Relaxed structures: AgRu on amorphous HfO2

The learned potential PET-MAD made the oxide and the electrode by melting and quenching. DFT then relaxed the atoms toward forces of 0.1 eV/Å.

A periodic stack of oxide and electrode (Ag40Hf42O84Ru39), relaxed in r2SCAN:
205
Lattice="10.5 0 0 0 10.5 0 0 0 27.5475" pbc="T T T"
Hf 2.515 4.597 0.05
Hf 6.277 3.702 0.062
Hf 1.463 1.116 0.238
O 8.177 4.956 0.608
Hf 0.176 8.29 0.613
Hf 8.1 0.917 0.736
O 10.018 1.805 0.711
O 6.114 1.789 1
O 1.536 9.769 1.127
O 0.306 4.387 1.328
O 9.313 9.643 1.315
O 1.739 7.316 1.569
O 7.127 7.038 1.722
O 4.255 9.229 1.74
O 6.945 9.908 1.809
O 2.721 5.021 1.941
O 5.976 4.37 1.981
O 1.643 1.97 2.117
O 9.814 7.103 2.068
O 8.18 2.663 2.208
Hf 10.208 2.833 2.638
Hf 7.741 5.206 2.652
Hf 8.314 8.427 2.714
Hf 1.06 5.74 2.781
Hf 2.53 8.794 2.763
O 4.358 1.113 2.99
Hf 5.968 2.583 2.991
Hf 5.552 10.002 3.24
O 9.629 4.719 3.517
Hf 2.664 1.956 3.806
O 1.787 10.379 3.788
O 1.406 3.667 4.016
O 6.736 1.081 4.137
O 1.61 7.37 4.125
O 9.707 1.639 4.184
O 4.378 3.187 4.242
O 8.045 6.582 4.15
O 4.147 8.8 4.185
O 6.82 8.79 4.318
O 9.468 9.169 4.255
O 7.178 3.849 4.358
Hf 0.235 0.115 5.076
O 5.37 5.849 5.378
Hf 7.974 2.085 5.497
Hf 9.052 5.41 5.471
O 1.613 1.658 5.602
O 0.569 5.499 5.714
Hf 4.979 7.704 5.652
Hf 4.996 4.008 5.934
Hf 8.185 8.822 5.911
O 9.402 3.487 6.148
Hf 1.228 7.424 6.132
O 8.694 0.258 6.25
Hf 1.204 3.588 6.157
O 9.376 7.253 6.373
O 3.097 3.99 6.491
O 3.181 7.533 6.467
O 0.781 9.311 6.475
O 6.345 2.604 6.552
O 6.42 8.417 6.827
Ag 6.95 3.749 8.504
Ag 3.359 6.92 8.648
Ag 1.546 10.216 8.57
Ag 6.276 6.466 8.79
Ag 5.362 9.154 8.847
Ag 1.259 2.394 8.925
Ag 7.074 0.928 9.055
Ag 1.192 5.193 9.092
Ag 3.946 1.411 9.429
Ag 4.343 4.433 9.36
Ag 8.978 5.896 9.407
Ag 0.428 7.911 9.803
Ag 9.359 3.192 9.869
Ag 8.024 8.545 9.888
Ag 9.742 0.314 10.04
Ag 3.076 8.981 10.404
Ru 6.841 4.87 10.987
Ru 5.846 2.709 11.077
Ru 2.449 3.498 11.106
Ag 5.502 10.389 11.241
Ru 1.878 0.843 11.297
Ag 3.028 6.305 11.275
Ag 5.717 7.505 11.474
Ru 7.844 1.666 11.579
Ru 0.504 4.704 11.791
Ag 8.857 6.801 12.198
Ru 3.812 1.846 12.472
Ru 0.235 2.217 12.477
Ru 8.688 3.922 12.497
Ru 4.451 4.382 12.489
Ag 1.024 7.638 12.496
Ag 7.758 9.406 12.512
Ag 10.359 10 12.74
Ag 3.584 9.288 12.998
Ru 6.717 5.33 13.373
Ru 2.128 3.352 13.646
Ru 6.131 2.885 13.792
Ru 8.457 1.447 13.88
Ru 4.707 6.836 13.983
Ag 5.778 0.112 14.054
Ru 2.388 5.933 14.093
Ru 1.9 0.853 14.151
Ag 10.278 5.258 14.262
Ru 7.371 7.557 14.586
Ru 9.92 8.034 14.808
Ru 3.969 2.035 14.948
Ru 10.48 2.283 15.022
Ru 4.372 4.461 14.999
Ru 2.1 8.551 15.07
Ru 8.002 3.987 15.246
Ru 8.238 9.903 15.252
Ru 0.199 10.324 15.631
Ru 5.236 8.444 15.843
Ru 1.872 4.346 16.011
Ru 6.194 5.851 15.973
Ru 3.623 10.302 16.011
Ru 8.78 6.222 16.239
Ru 3.49 6.588 16.228
Ru 6.061 2.583 16.362
Ru 0.925 6.796 16.388
Ru 8.406 1.805 16.471
Ru 6.416 0.065 16.8
Ru 10.092 4.004 16.809
Ag 1.803 1.766 17.15
Ru 7.266 7.95 17.212
Ru 9.61 8.581 17.217
Ag 4.209 4.112 17.736
Ag 1.692 9.433 17.902
Ag 7.422 4.399 18.039
Ag 9.936 0.649 18.34
Ag 4.336 1.408 18.348
Ag 5.293 6.59 18.495
Ag 4.388 9.138 18.455
Ag 10.006 6.126 18.747
Ag 1.588 4.1 18.787
Ag 2.389 6.896 18.759
Ag 7.167 1.739 18.962
Ag 7.041 9.525 19.328
Ag 3.866 5.118 20.238
O 7.434 5.155 20.236
O 2.987 1.74 20.918
O 0.523 6.142 20.998
Hf 7.272 6.883 21.147
Hf 2.167 0.018 21.443
O 7.693 1.484 21.395
O 5.303 6.998 21.374
O 8.932 8.04 21.439
O 9.543 3.66 21.457
O 2.372 8.431 21.517
O 0.146 9.99 21.46
Hf 7.601 3.611 21.599
O 6.787 9.497 21.607
O 5.501 2.911 21.722
O 4.234 10.1 21.684
Hf 0.407 7.914 21.81
Hf 0.691 4.439 22.003
Hf 5.856 0.819 22.164
O 2.881 4.789 22.288
Hf 8.646 10.089 22.299
Hf 3.569 2.86 22.43
Hf 4.283 8.25 22.417
O 1.382 2.598 22.726
O 7.471 5.672 22.708
O 1.978 0.013 23.466
O 4.471 1.478 23.635
O 7.702 3.365 23.62
O 9.531 0.969 23.654
O 7.04 0.506 23.777
O 0.739 5.342 23.821
O 0.506 7.963 23.807
O 8.554 8.948 23.922
O 3.116 7.468 24.021
O 5.325 8.724 24.088
O 4.91 5.619 24.151
Hf 0.721 1.593 24.32
Hf 2.808 5.338 24.29
Hf 6.861 5.072 24.528
O 3.086 3.36 24.599
Hf 8.064 1.921 25.002
Hf 1.92 9.037 24.967
O 6.961 7.128 25.13
Hf 7.061 9.333 25.114
O 9.938 2.769 25.337
Hf 10.205 6.642 25.289
O 6.126 3.138 25.479
Hf 4.409 2.084 25.636
Hf 4.811 7.213 25.55
O 8.657 5.266 25.655
O 1.082 0.25 25.886
O 5.603 0.426 25.962
O 3.251 5.931 26.218
O 3.547 8.825 26.224
O 8.137 0.203 26.348
O 0.987 7.94 26.298
O 0.641 5.391 26.521
O 5.947 5.534 26.658
O 9.125 7.691 26.779
O 6.038 8.402 26.929
O 8.014 2.7 26.967
O 1.468 2.984 26.952
O 3.401 0.983 27.145
Hf 9.843 3.865 27.079
O 4.223 3.501 27.266
Hf 7.461 6.735 27.274
Hf 4.672 9.92 27.43

A periodic stack of oxide and electrode (Ag40Hf42O84Ru39), relaxed in r2SCAN:
205
Lattice="10.5 0 0 0 10.5 0 0 0 27.4896" pbc="T T T"
O 10.087 0.148 0.107
O 7.316 0.92 0.108
O 6.589 4.908 0.121
Hf 3.35 1.776 0.298
O 4.423 3.548 0.254
O 1.98 5.838 0.322
Hf 6.716 2.826 0.769
O 8.688 3.46 0.771
Hf 5.876 10.239 0.812
Hf 6.159 6.893 0.875
O 4.646 8.564 0.946
O 1.848 8.379 0.972
O 7.335 8.757 1.126
O 10.186 5.434 1.229
O 4.302 6.139 1.207
O 9.91 8.187 1.364
O 2.543 0.395 1.564
O 5.126 1.565 1.632
Hf 0.301 3.534 1.643
Hf 0.552 9.946 1.716
O 2.414 2.972 1.845
O 7.813 6.17 1.898
Hf 0.922 6.817 2.055
Hf 3.939 4.427 2.218
O 5.939 4.074 2.339
O 0.25 1.572 2.354
O 7.482 2.149 2.744
O 9.182 10.062 2.83
Hf 8.335 8.101 2.851
O 5.92 10.107 2.873
O 1.366 4.907 3.095
Hf 4.342 8.717 3.116
O 5.955 7.535 3.193
O 2.691 7.384 3.271
Hf 2.394 1.402 3.395
Hf 7.603 4.457 3.446
O 9.511 3.566 3.615
Hf 9.134 1.328 3.74
O 10.037 7.177 3.67
O 1.319 10.022 3.71
Hf 5.772 1.51 3.78
O 3.992 2.762 3.829
O 4.179 5.287 3.997
O 3.923 0.133 4.145
O 7.747 6.078 4.568
O 1.249 2.238 4.773
O 6.412 3.603 4.836
O 7.995 8.593 4.8
O 7.391 0.86 4.932
Hf 0.801 4.125 4.891
Hf 3.047 6.614 5.154
O 4.274 8.289 5.185
O 9.804 0.484 5.492
Hf 4.574 3.906 5.571
Hf 6.327 7.327 5.571
Hf 0.852 9.522 5.601
Hf 9.422 6.925 5.698
O 1.268 7.497 5.662
O 2.516 4.68 5.796
O 4.869 1.712 5.949
O 10.052 5.08 6.065
O 4.93 5.945 6.227
Hf 4.33 10.291 6.208
Hf 8.104 10.014 6.306
O 6.148 9.312 6.443
O 2.395 10.191 6.562
O 9.745 8.769 6.651
O 7.753 7.038 6.909
Ag 6.154 1.582 7.897
Ag 9.748 1.771 7.87
Ag 10.391 4.425 8.307
Ag 4.476 6.701 8.538
Ag 1.466 9.544 8.703
Ag 1.574 6.668 8.809
Ag 9.3 6.973 8.789
Ag 5.539 4.028 8.92
Ag 5.047 9.616 8.999
Ag 2.796 4.232 9.15
Ru 1.569 1.748 9.564
Ag 7.865 9.081 9.676
Ru 7.89 1.36 9.856
Ag 7.015 6.273 10.043
Ru 10.095 0.383 10.24
Ru 8.355 3.605 10.186
Ru 3.074 8.16 10.528
Ru 3.172 0.257 10.624
Ru 5.448 1.358 10.69
Ru 0.564 3.651 10.772
Ru 0.271 8.252 10.849
Ru 4.317 5.759 11.089
Ru 9.876 5.825 11.213
Ru 5.555 8.382 11.408
Ru 6.156 3.982 11.537
Ru 1.807 6.105 11.649
Ag 3.375 2.977 11.659
Ru 0.988 1.5 12.048
Ru 7.123 10.461 11.965
Ru 8.149 7.937 12.242
Ru 8.931 2.125 12.358
Ru 8.222 4.744 12.613
Ru 2.009 9.424 12.573
Ru 9.999 9.911 12.619
Ru 6.165 6.309 12.704
Ru 4.707 0.008 12.823
Ru 3.732 7.519 12.877
Ru 6.144 2.106 13.012
Ru 0.184 3.872 13.242
Ru 0.003 7.47 13.17
Ag 3.556 4.795 13.68
Ru 6.264 8.741 13.817
Ru 2.384 0.999 14.088
Ru 7.889 0.62 14.277
Ru 10.371 1.44 14.409
Ru 8.333 6.461 14.489
Ru 8.596 3.227 14.585
Ru 8.835 8.888 14.559
Ag 6.116 4.39 14.686
Ru 3.458 9.19 14.703
Ru 4.36 2.069 14.774
Ru 0.827 9.523 14.82
Ag 1.876 6.599 14.966
Ru 5.567 0.119 15.324
Ru 9.998 5.13 15.428
Ag 4.839 6.783 15.443
Ag 1.875 3.45 15.457
Ag 6.884 2.281 16.503
Ag 7.143 8.033 16.62
Ag 9.98 7.656 16.722
Ag 9.079 0.019 16.77
Ag 1.506 0.87 16.757
Ag 4.325 4.057 16.778
Ag 7.675 5.088 17.004
Ag 2.151 8.487 17.032
Ag 9.721 2.797 17.119
Ag 4.263 1.419 17.622
Ag 4.785 9.084 17.559
Ag 2.406 5.782 17.667
Ag 10.257 5.296 18.239
Ag 5.399 6.255 18.159
Ag 1.81 3.073 18.367
Ag 6.766 0.409 18.486
Ag 6.158 3.489 18.827
Ag 8.589 8.889 18.953
Ag 10.342 0.796 19.088
Ag 2.481 10.19 19.079
Ag 0.709 7.937 19.268
Ag 3.452 7.591 19.557
O 10.416 6.075 20.582
O 7.244 4.705 20.693
O 3.035 0.963 20.815
O 7.806 7.944 21.074
Hf 8.497 6.151 21.271
Hf 1.557 2.162 21.392
O 5.776 10.107 21.383
O 2.019 4.066 21.552
O 10.212 1.845 21.865
O 4.808 2.89 22.113
Hf 4.449 0.787 22.171
Hf 1.187 5.878 22.194
Hf 6.414 4.09 22.388
Hf 7.129 9.172 22.504
O 9.167 9.885 22.59
O 3.244 6.036 22.718
O 9.764 5.847 22.925
O 7.312 5.836 23.03
O 3.286 9.669 23.048
O 7.946 3.115 23.127
O 2.509 1.978 23.221
O 1.276 7.739 23.213
Hf 9.021 1.283 23.357
Hf 3.284 3.947 23.381
O 7.07 0.575 23.479
O 5.532 8.008 23.595
Hf 3.411 7.759 23.821
O 1.31 4.671 23.947
O 5.179 4.65 24
Hf 10.255 8.829 24.009
O 8.217 8.166 24.118
O 4.71 1.004 24.276
Hf 9.102 4.521 24.254
O 0.692 0.137 24.45
O 9.887 2.689 24.712
Hf 2.932 0.226 24.789
Hf 6.819 6.993 24.857
O 8.752 0.435 25.395
Hf 6.431 0.794 25.446
O 7.554 5.063 25.39
O 2.671 6.517 25.444
O 3.268 3.782 25.472
O 3.199 8.909 25.604
O 10.051 5.274 25.912
O 10.13 8.435 25.901
Hf 5.248 4.439 26.035
Hf 1.566 4.884 26.004
Hf 0.078 1.389 26.097
O 6.369 2.748 26.096
O 6.633 9.407 26.163
O 5.231 6.633 26.277
O 2.075 1.163 26.351
O 4.646 0.586 26.783
O 7.819 7.181 26.788
Hf 8.621 9.226 26.896
O 0.764 3.159 27.174
Hf 3.194 7.437 27.238
Hf 8.631 5.384 27.412

A periodic stack of oxide and electrode (Ag40Hf42O84Ru39), relaxed in r2SCAN:
205
Lattice="10.5 0 0 0 10.5 0 0 0 27.0185" pbc="T T T"
O 4.992 3.785 0.119
O 2.609 4.685 0.136
O 0.529 9.387 0.185
Hf 0.867 0.865 0.485
O 2.933 7.647 0.458
O 9.174 7.683 0.525
O 7.186 9.498 0.52
Hf 0.533 4.472 0.583
O 6.463 5.713 0.554
O 9.187 0.756 0.667
Hf 4.322 5.775 0.666
Hf 7.168 7.569 1.006
Hf 3.472 2.909 1.219
Hf 7.548 4.062 1.163
Hf 0.925 7.648 1.194
O 5.01 1.226 1.26
Hf 3.877 9.155 1.749
O 2.211 10.302 1.836
O 1.58 3.369 2.002
O 9.424 3.502 2.02
O 5.222 7.446 1.968
O 0.358 5.928 2.24
O 7.096 2.401 2.292
O 4.051 4.654 2.343
O 0.392 1.274 2.528
Hf 8.825 1.311 2.637
O 7.83 7.433 2.904
O 0.047 8.537 2.857
O 7.023 4.931 3.023
O 2.577 7.951 2.958
O 7.303 0.045 3.124
O 3.735 2.237 3.199
Hf 5.628 1.333 3.273
O 4.605 10.001 3.37
Hf 0.999 10.167 3.604
Hf 0.375 3.56 3.688
Hf 9.698 6.945 3.904
Hf 6.178 6.669 4.004
O 9.581 0.048 4.271
Hf 3.848 3.907 4.32
O 9.036 2.502 4.39
O 1.976 4.71 4.468
O 9.558 4.972 4.467
O 4.421 5.838 4.601
Hf 2.548 6.792 4.553
O 5.771 3.067 4.652
Hf 7.68 4.057 4.746
Hf 7.728 9.646 4.915
O 2.475 10.457 4.936
O 6.027 8.422 4.994
O 0.902 2.248 5.215
O 0.739 7.111 5.179
O 5.93 0.579 5.284
O 8.754 8.011 5.295
Hf 4.338 9.617 5.382
O 7.006 5.729 5.532
O 3.376 7.967 5.891
O 3.649 2.888 6.199
Hf 9.583 1.664 6.278
O 8.171 0.209 6.526
O 7.567 2.892 6.525
Hf 2.152 1.25 6.626
O 0.427 0.168 6.707
Hf 5.575 2.123 6.691
O 4.043 0.368 6.957
Ag 1.016 5.263 6.959
Ag 9.766 7.827 7.317
Ag 5.957 5.751 7.581
Ag 2.716 7.47 8.04
Ru 2.859 3.336 8.261
Ru 7.828 0.053 8.476
Ru 0.35 3.032 8.508
Ru 7.989 3.058 8.62
Ru 9.277 5.372 8.693
Ru 0.234 10.152 8.686
Ru 4.567 0.81 8.932
Ru 7.728 7.466 9.199
Ru 5.361 3.337 9.255
Ru 3.811 5.285 9.369
Ru 2.109 1.236 9.673
Ru 1.091 5.305 9.697
Ru 0.539 7.908 9.718
Ru 9.357 1.382 9.797
Ru 7.104 5.114 9.93
Ru 5.226 7.194 9.882
Ru 6.184 9.54 9.948
Ru 2.877 9.356 10.205
Ru 6.722 1.546 10.339
Ru 8.84 9.283 10.498
Ru 9.528 3.782 10.606
Ru 2.657 6.948 10.861
Ru 9.311 6.443 11.005
Ag 3.286 3.388 11.183
Ru 0.549 10.14 11.313
Ru 4.242 0.573 11.403
Ru 0.821 2.186 11.596
Ru 7.089 7.724 11.652
Ru 4.579 8.539 12.009
Ru 8.879 1.115 12.124
Ag 5.02 5.654 12.153
Ru 0.411 7.673 12.343
Ru 6.717 10.228 12.302
Ag 0.958 4.911 12.413
Ag 7.606 4.753 12.591
Ag 5.627 2.667 12.794
Ru 2.417 9.636 13.012
Ru 9.186 9.385 13.112
Ru 2.787 1.661 13.259
Ru 2.686 7.17 13.252
Ru 0.437 0.733 13.72
Ag 9.575 3.236 13.667
Ru 4.679 0.041 13.872
Ag 3.295 4.455 13.859
Ag 8.856 6.769 14.069
Ag 6.333 8.229 14.263
Ag 7.349 1.186 14.553
Ru 0.73 8.684 14.648
Ag 5.976 4.659 14.873
Ag 0.987 5.83 15.038
Ru 2.357 0.24 15.345
Ag 1.403 3.009 15.276
Ag 4.411 2.329 15.489
Ag 3.81 8.357 15.488
Ag 8.481 9.292 15.766
Ag 8.813 4.472 15.928
Ag 9.691 1.509 16.088
Ag 7.081 6.701 16.387
Ag 5.686 10.35 16.498
Ag 3.207 4.718 16.713
Ag 9.854 7.132 16.911
Ag 6.924 2.583 17.015
Ag 0.389 9.768 17.344
Ag 2.099 7.278 17.397
Ag 0.596 4.664 17.691
Ag 1.554 1.865 17.789
Ag 5.627 4.861 17.937
Ag 4.95 7.611 17.926
Ag 3.176 9.931 17.883
Ag 8.132 0.288 18.114
Ag 4.373 2.136 18.208
Ag 9.341 2.733 18.607
Ag 8.353 5.316 18.606
Ag 7.772 8.091 18.636
Ag 5.689 10.013 19.221
O 1.314 0.241 20.117
O 3.646 5.157 20.087
O 1.241 7.148 20.134
Hf 1.775 5.215 20.37
O 4.048 1.863 20.489
O 9.109 8.686 20.67
Hf 0.732 8.94 20.852
O 1.311 3.204 20.983
O 4.679 7.835 21.138
Hf 5.106 5.854 21.238
Hf 2.301 1.449 21.354
O 7.735 1.486 21.411
O 6.12 3.894 21.357
Hf 5.735 1.853 21.747
O 5.981 10.235 21.704
O 9.475 4.868 21.784
Hf 8.199 10.083 21.89
O 7.016 6.153 22.046
Hf 9.02 6.944 22.043
O 2.253 9.539 22.187
O 1.887 5.265 22.384
Hf 4.33 9.306 22.365
O 0.232 7.8 22.559
O 10.089 10.284 22.561
O 3.963 0.994 22.841
Hf 7.631 4.181 22.766
Hf 0.447 3.762 22.91
O 7.717 8.395 22.972
O 4.481 5.921 23.062
O 1.548 2.016 23.292
O 6.448 2.567 23.522
O 9.165 3.067 23.809
O 8.71 6.078 23.867
Hf 6.479 6.985 24.047
Hf 0.783 9.312 23.953
O 5.02 8.54 24.071
Hf 2.755 5.531 24.259
O 6.607 4.935 24.412
O 3.69 3.593 24.54
O 2.149 7.503 24.453
O 0.959 4.628 24.607
Hf 3.02 1.574 24.679
O 2.554 10.048 24.884
O 9.89 8.354 25.013
Hf 5.59 3.404 25.215
O 7.788 0.338 25.378
O 10.416 0.441 25.357
O 4.953 1.398 25.362
Hf 9.051 2.01 25.524
O 4.388 6.414 25.637
Hf 3.58 8.346 25.582
Hf 9.342 6.48 25.729
O 7.397 7.439 25.778
Hf 9.041 9.541 26.441
O 7.255 2.635 26.495
Hf 6.12 0.541 26.725
O 2.554 1.735 26.729
O 0.081 2.691 26.654
O 0.648 6.346 26.66
O 8.971 4.843 26.863
O 4.671 9.515 26.878

A periodic stack of oxide and electrode (Ag40Hf42O84Ru39), relaxed in r2SCAN:
205
Lattice="10.5 0 0 0 10.5 0 0 0 27.3678" pbc="T T T"
Hf 5.731 1.725 0.031
Hf 8.459 9.364 0.227
Hf 5.669 6.648 0.376
O 9.972 7.947 0.472
O 1.988 0.18 0.626
O 4.541 0.207 0.892
O 1.49 5.125 0.921
O 2.03 7.88 1.143
O 6.933 8.378 1.095
O 7.191 0.617 1.152
O 7.077 5.493 1.415
O 4.011 5.591 1.442
O 4.463 8.19 1.43
O 5.218 2.95 1.496
O 9.595 4.777 1.57
O 10.479 2.11 1.686
O 2.675 2.954 1.695
O 9.57 10.026 1.857
Hf 5.818 9.691 2.329
Hf 2.832 0.853 2.403
Hf 0.78 3.881 2.389
Hf 0.216 8.376 2.511
Hf 8.632 1.309 2.579
O 7.793 3.088 2.789
Hf 4.223 3.927 2.905
Hf 3.495 7.124 2.886
Hf 8.208 5.072 3.127
O 9.218 7.028 3.135
O 1.689 9.828 3.111
O 1.455 6.822 3.327
O 4.321 0.121 3.473
O 7.283 0.002 3.596
O 4.828 5.671 3.734
O 2.279 4.394 3.818
O 5.239 8.32 3.773
O 1.972 1.745 4.018
O 9.928 4.087 4.054
O 10.172 9.06 4.441
O 9.477 1.211 4.512
O 4.551 2.959 4.621
O 7.496 5.987 4.813
Hf 0.956 0.09 4.924
O 3.247 7.373 4.962
Hf 8.908 7.485 5.108
Hf 1.682 5.973 5.216
Hf 4.381 9.289 5.382
Hf 7.698 0.267 5.526
Hf 2.508 3.025 5.685
Hf 5.066 6.084 5.718
Hf 9.78 2.983 5.807
O 5.715 0.374 5.91
O 0.039 6.799 5.938
O 2.522 9.881 5.887
O 7.704 2.326 6.009
O 7.903 8.894 6.046
O 0.82 1.754 6.226
O 0.909 4.226 6.16
O 3.309 5.092 6.165
Hf 5.613 2.612 6.36
O 5.919 4.535 6.634
O 5.204 7.889 6.572
O 3.736 2.292 7.027
Ag 7.881 5.06 7.961
Ag 1.593 9.092 8.118
Ag 10.284 6.68 8.173
Ag 8.784 0.366 8.349
Ag 7.516 8.001 8.445
Ag 5.906 10.246 8.367
Ag 3.366 0.729 8.829
Ag 4.343 8.045 9.041
Ag 6.653 2.2 9.127
Ag 10.09 3.921 9.056
Ag 2.429 5.93 9.056
Ag 0.646 1.271 9.409
Ag 5.606 5.542 9.476
Ru 10.011 8.933 9.912
Ag 4.352 3.04 10.255
Ru 8.735 6.565 10.383
Ru 7.659 4.168 10.697
Ru 7.426 10.152 10.685
Ru 8.793 1.973 10.795
Ag 1.752 3.752 10.834
Ru 2.432 9.079 10.777
Ru 0.613 6.88 10.944
Ru 4.829 10.076 11.03
Ru 6.33 7.723 11.186
Ag 3.797 6.08 11.434
Ru 2.482 1.021 11.481
Ru 0.225 10.203 11.802
Ru 9.866 4.753 11.868
Ru 6.326 1.565 11.999
Ru 8.635 8.424 12.182
Ru 5.808 4.136 12.44
Ru 0.144 2.155 12.611
Ru 7.725 6.099 12.579
Ru 3.74 8.584 12.847
Ru 8.582 0.532 12.862
Ru 3.611 2.866 12.933
Ru 1.283 8.17 12.869
Ru 6.392 9.585 12.917
Ru 8.179 3.126 13.099
Ag 1.923 5.416 13.233
Ru 4.238 0.512 13.292
Ru 5.357 6.886 13.652
Ru 1.641 0.498 13.823
Ru 9.941 6.638 13.751
Ru 9.979 9.396 14.213
Ru 5.871 2.55 14.427
Ru 10.098 4.14 14.417
Ru 1.793 2.969 14.524
Ru 4.365 4.714 14.531
Ru 6.918 4.86 14.615
Ru 7.773 7.7 14.56
Ru 9.901 1.445 14.905
Ag 7.385 0.178 15.364
Ag 2.214 8.737 15.385
Ag 5.065 9.126 15.381
Ru 8.152 3.056 15.782
Ag 3.65 1.144 15.862
Ag 1.198 5.965 15.886
Ru 8.906 5.777 15.95
Ag 3.747 6.707 16.392
Ru 6.45 6.784 16.374
Ru 5.692 4.518 16.734
Ag 2.961 3.813 16.844
Ag 9.157 8.701 16.811
Ag 0.933 0.208 16.875
Ag 0.2 3.123 17.045
Ag 5.982 1.734 17.374
Ag 8.788 1.007 17.655
Ag 6.507 9.264 17.807
Ag 3.647 9.342 17.866
Ag 1.164 8.077 17.958
Ag 7.957 3.936 18.348
Ag 10.346 5.571 18.328
Ag 2.852 1.521 18.42
Ag 7.973 6.863 18.638
Ag 2.593 5.746 18.798
Ag 5.224 6.583 18.836
Ag 4.694 3.701 19.054
Ag 1.161 3.462 19.584
O 0.366 7.86 20.433
O 1.449 1.254 20.828
Hf 1.237 9.514 20.987
O 3.288 9.667 21.039
O 5.28 0.731 21.181
O 4.093 3.217 21.281
O 7.144 8.497 21.306
Hf 3.319 1.27 21.548
O 10.304 3.285 21.512
O 8.873 5.878 21.451
O 5.006 6.953 21.531
O 9.976 10.394 21.543
O 7.821 2.154 21.739
O 6.511 4.475 21.66
Hf 3.918 5.214 21.798
Hf 5.199 9.204 21.763
O 2.051 5.696 21.933
Hf 6.957 6.538 22.078
Hf 0.288 6.665 22.066
Hf 5.933 2.462 22.223
Hf 8.58 3.958 22.244
Hf 8.412 9.647 22.527
Hf 0.143 1.672 22.606
O 1.326 8.362 22.77
O 2.007 0.436 23.06
O 9.192 7.946 23.19
O 6.516 10.157 23.178
O 4.202 1.753 23.363
O 4.231 8.898 23.528
O 4.635 4.826 23.617
O 9.124 0.563 23.843
O 1.509 2.863 23.81
O 7.621 5.274 23.801
O 10.305 5.661 23.825
O 9.415 3.044 23.909
O 6.617 7.529 23.862
O 6.681 2.779 24.113
Hf 2.345 9.281 24.25
Hf 8.5 6.852 24.806
Hf 2.905 1.711 24.905
Hf 5.883 9.253 24.944
Hf 0.446 4.142 25.015
Hf 5.977 4.501 25.008
Hf 8.257 1.784 25.218
O 1.319 0.411 25.431
O 3.797 10.313 25.552
O 6.603 0.526 25.84
O 7.932 8.591 25.752
O 1.962 5.322 25.857
O 1.996 8.168 25.928
O 4.294 2.671 26.162
O 7.143 5.924 26.238
O 9.746 5.793 26.262
O 1.749 2.816 26.406
O 9.665 3.105 26.377
O 4.977 8.106 26.383
O 4.754 5.241 26.49
O 9.24 0.553 26.634
O 7.087 3.184 26.625
Hf 0.534 1.31 27.12
Hf 1.001 6.755 27.112
Hf 3.119 4.246 27.23
Hf 3.327 9.157 27.31
Hf 8.405 4.633 27.36
